Relaxed surfaces of N11Hf9Li3 (P2/m)

Miller indices refer to the conventional cell with roughly a = 5.5 Å, b = 3.2 Å, c = 29.0 Å, beta = 93.4°. A slab's termination, or an adsorbate's site, needn't be the most stable one. Unless it was free, the lattice is the bulk crystal's, which may come from another functional.

A (001) slab (18 Hf, 6 Li and 22 N atoms), relaxed in RPBE:
46
Lattice="3.2271 0 0 0 5.5777 0 0 0 43.0284" pbc="T T F"
Li 1.614 2.682 7.423
Li 0 5.466 7.422
N 0 1.748 8.395
N 1.614 4.539 8.394
Hf 1.614 0.819 9.589
Hf 0 3.607 9.592
N 1.614 2.681 10.895
N 0 5.467 10.895
Hf 0 1.745 12.304
Hf 1.614 4.543 12.301
N 1.614 2.667 13.706
N 0 5.497 13.716
Hf 0 3.643 14.919
Hf 1.614 0.81 15.026
N 1.614 4.501 16.189
N 0 1.806 16.271
Hf 1.614 2.752 17.59
Li 0 5.521 17.573
N 0 3.675 18.882
N 1.614 0.975 18.976
Hf 1.614 4.653 20.137
Hf 0 1.811 20.207
N 0 0 21.514
N 1.614 2.789 21.514
Hf 0 3.767 22.821
Hf 1.614 0.924 22.892
N 0 1.903 24.146
N 1.614 4.603 24.053
Hf 1.614 2.826 25.438
Li 0 0.057 25.456
N 1.614 1.077 26.839
N 0 3.771 26.757
Hf 1.614 4.768 28.003
Hf 0 1.935 28.109
N 0 0.081 29.312
N 1.614 2.911 29.322
Hf 1.614 1.035 30.728
Hf 0 3.832 30.725
N 0 0.111 32.134
N 1.614 2.897 32.133
Hf 0 1.971 33.436
Hf 1.614 4.758 33.44
N 1.614 1.039 34.634
N 0 3.83 34.633
Li 0 0.112 35.606
Li 1.614 2.896 35.605

A (001) slab with CO added as an adsorbate (1 C, 36 Hf, 12 Li, 44 N and 1 O atoms), relaxed in RPBE with the first 48 atoms held:
94
Lattice="3.2271 5.5777 0 -3.2271 5.5777 0 0 0 43.0284" pbc="T T F"
Li 0 5.466 6.172
Li -1.614 8.259 6.173
Li 1.614 8.259 6.173
Li 0 11.043 6.172
N 0 1.748 7.145
N -1.614 4.539 7.144
N 1.614 4.539 7.144
N 0 7.326 7.145
Hf 0 3.607 8.342
Hf -1.614 6.397 8.339
Hf 1.614 6.397 8.339
Hf 0 9.185 8.342
N 0 5.467 9.645
N -1.614 8.258 9.645
N 1.614 8.258 9.645
N 0 11.044 9.645
Hf 0 1.745 11.054
Hf -1.614 4.543 11.051
Hf 1.614 4.543 11.051
Hf 0 7.323 11.054
N 0 5.497 12.466
N -1.614 8.244 12.456
N 1.614 8.244 12.456
N 0 11.074 12.466
Hf 0 3.643 13.669
Hf 0 9.22 13.669
Hf -1.614 6.387 13.776
Hf 1.614 6.387 13.776
N -1.614 4.501 14.939
N 1.614 4.501 14.939
N 0 1.806 15.021
N 0 7.384 15.021
Li 0 5.521 16.323
Hf -1.614 8.329 16.34
Hf 1.614 8.329 16.34
Li 0 11.099 16.323
N 0 3.675 17.632
N 0 9.253 17.632
N -1.614 6.553 17.726
N 1.614 6.553 17.726
Hf -1.614 4.653 18.887
Hf 1.614 4.653 18.887
Hf 0 1.811 18.957
Hf 0 7.389 18.957
N 0 0 20.264
N -1.614 2.789 20.264
N 1.614 2.789 20.264
N 0 5.578 20.264
Hf 0 3.77 21.572
Hf 0 9.347 21.572
Hf -1.614 6.511 21.658
Hf 1.614 6.511 21.658
N -1.614 4.609 22.8
N 1.613 4.609 22.8
N 0 1.908 22.891
N 0 7.486 22.892
Li 0 0.067 24.222
Hf -1.614 2.832 24.202
Hf 1.613 2.832 24.202
Li 0 5.645 24.222
N 0 3.782 25.509
N 0 9.359 25.509
N -1.614 6.665 25.585
N 1.613 6.665 25.586
Hf -1.614 4.775 26.755
Hf 1.613 4.775 26.754
Hf 0 1.944 26.87
Hf 0 7.522 26.87
N 0 0.091 28.064
N -1.614 2.922 28.073
N 1.613 2.922 28.072
N 0 5.669 28.064
Hf 0 3.846 29.472
Hf -1.614 6.625 29.475
Hf 1.613 6.624 29.475
Hf -0.001 9.423 29.472
N -0.003 0.127 30.885
N -1.614 2.908 30.884
N 1.613 2.911 30.885
N 0.002 5.704 30.885
Hf 0.003 1.986 32.189
Hf -1.614 4.772 32.175
Hf 1.613 4.768 32.195
Hf -0.004 7.564 32.19
N -0.005 3.846 33.372
N -1.614 6.624 33.372
N 1.613 6.629 33.393
N 0.004 9.424 33.372
Li 0.004 0.123 34.335
Li -1.614 2.915 34.335
Li -0.005 5.7 34.335
Li 1.611 2.907 34.438
C 1.596 2.876 36.656
O 1.589 2.856 37.815

A (001) slab with CO added as an adsorbate (1 C, 36 Hf, 12 Li, 44 N and 1 O atoms), relaxed in RPBE with the first 48 atoms held:
94
Lattice="3.2271 5.5777 0 -3.2271 5.5777 0 0 0 43.0284" pbc="T T F"
Li 0 5.466 6.172
Li -1.614 8.259 6.173
Li 1.614 8.259 6.173
Li 0 11.043 6.172
N 0 1.748 7.145
N -1.614 4.539 7.144
N 1.614 4.539 7.144
N 0 7.326 7.145
Hf 0 3.607 8.342
Hf -1.614 6.397 8.339
Hf 1.614 6.397 8.339
Hf 0 9.185 8.342
N 0 5.467 9.645
N -1.614 8.258 9.645
N 1.614 8.258 9.645
N 0 11.044 9.645
Hf 0 1.745 11.054
Hf -1.614 4.543 11.051
Hf 1.614 4.543 11.051
Hf 0 7.323 11.054
N 0 5.497 12.466
N -1.614 8.244 12.456
N 1.614 8.244 12.456
N 0 11.074 12.466
Hf 0 3.643 13.669
Hf 0 9.22 13.669
Hf -1.614 6.387 13.776
Hf 1.614 6.387 13.776
N -1.614 4.501 14.939
N 1.614 4.501 14.939
N 0 1.806 15.021
N 0 7.384 15.021
Li 0 5.521 16.323
Hf -1.614 8.329 16.34
Hf 1.614 8.329 16.34
Li 0 11.099 16.323
N 0 3.675 17.632
N 0 9.253 17.632
N -1.614 6.553 17.726
N 1.614 6.553 17.726
Hf -1.614 4.653 18.887
Hf 1.614 4.653 18.887
Hf 0 1.811 18.957
Hf 0 7.389 18.957
N 0 0 20.264
N -1.614 2.789 20.264
N 1.614 2.789 20.264
N 0 5.578 20.264
Hf 0 3.769 21.572
Hf 0 9.347 21.572
Hf -1.614 6.51 21.657
Hf 1.614 6.51 21.657
N -1.614 4.608 22.8
N 1.614 4.608 22.8
N 0 1.908 22.891
N 0 7.486 22.891
Li -0.001 0.063 24.221
Hf -1.614 2.831 24.204
Hf 1.614 2.831 24.203
Li 0.001 5.64 24.221
N 0 3.781 25.508
N 0 9.359 25.508
N -1.614 6.664 25.584
N 1.614 6.663 25.585
Hf -1.614 4.774 26.755
Hf 1.614 4.774 26.755
Hf 0 1.944 26.869
Hf 0 7.521 26.869
N 0 0.09 28.063
N -1.614 2.921 28.073
N 1.614 2.92 28.074
N 0 5.668 28.063
Hf 0.001 3.844 29.471
Hf -1.614 6.625 29.472
Hf 1.614 6.623 29.475
Hf -0.001 9.422 29.471
N -0.005 0.124 30.883
N -1.614 2.905 30.88
N 1.614 2.91 30.884
N 0.005 5.702 30.883
Hf -0.002 1.979 32.194
Hf -1.614 4.771 32.167
Hf 1.614 4.776 32.208
Hf 0.002 7.556 32.194
N 0 3.839 33.372
N -1.614 6.634 33.361
N 1.614 6.628 33.392
N 0 9.416 33.372
Li 1.614 2.908 34.334
Li -1.614 2.957 34.363
Li -3.147 5.661 34.403
Li -0.08 5.661 34.403
C -1.614 5.013 36.437
O -1.614 4.94 37.599
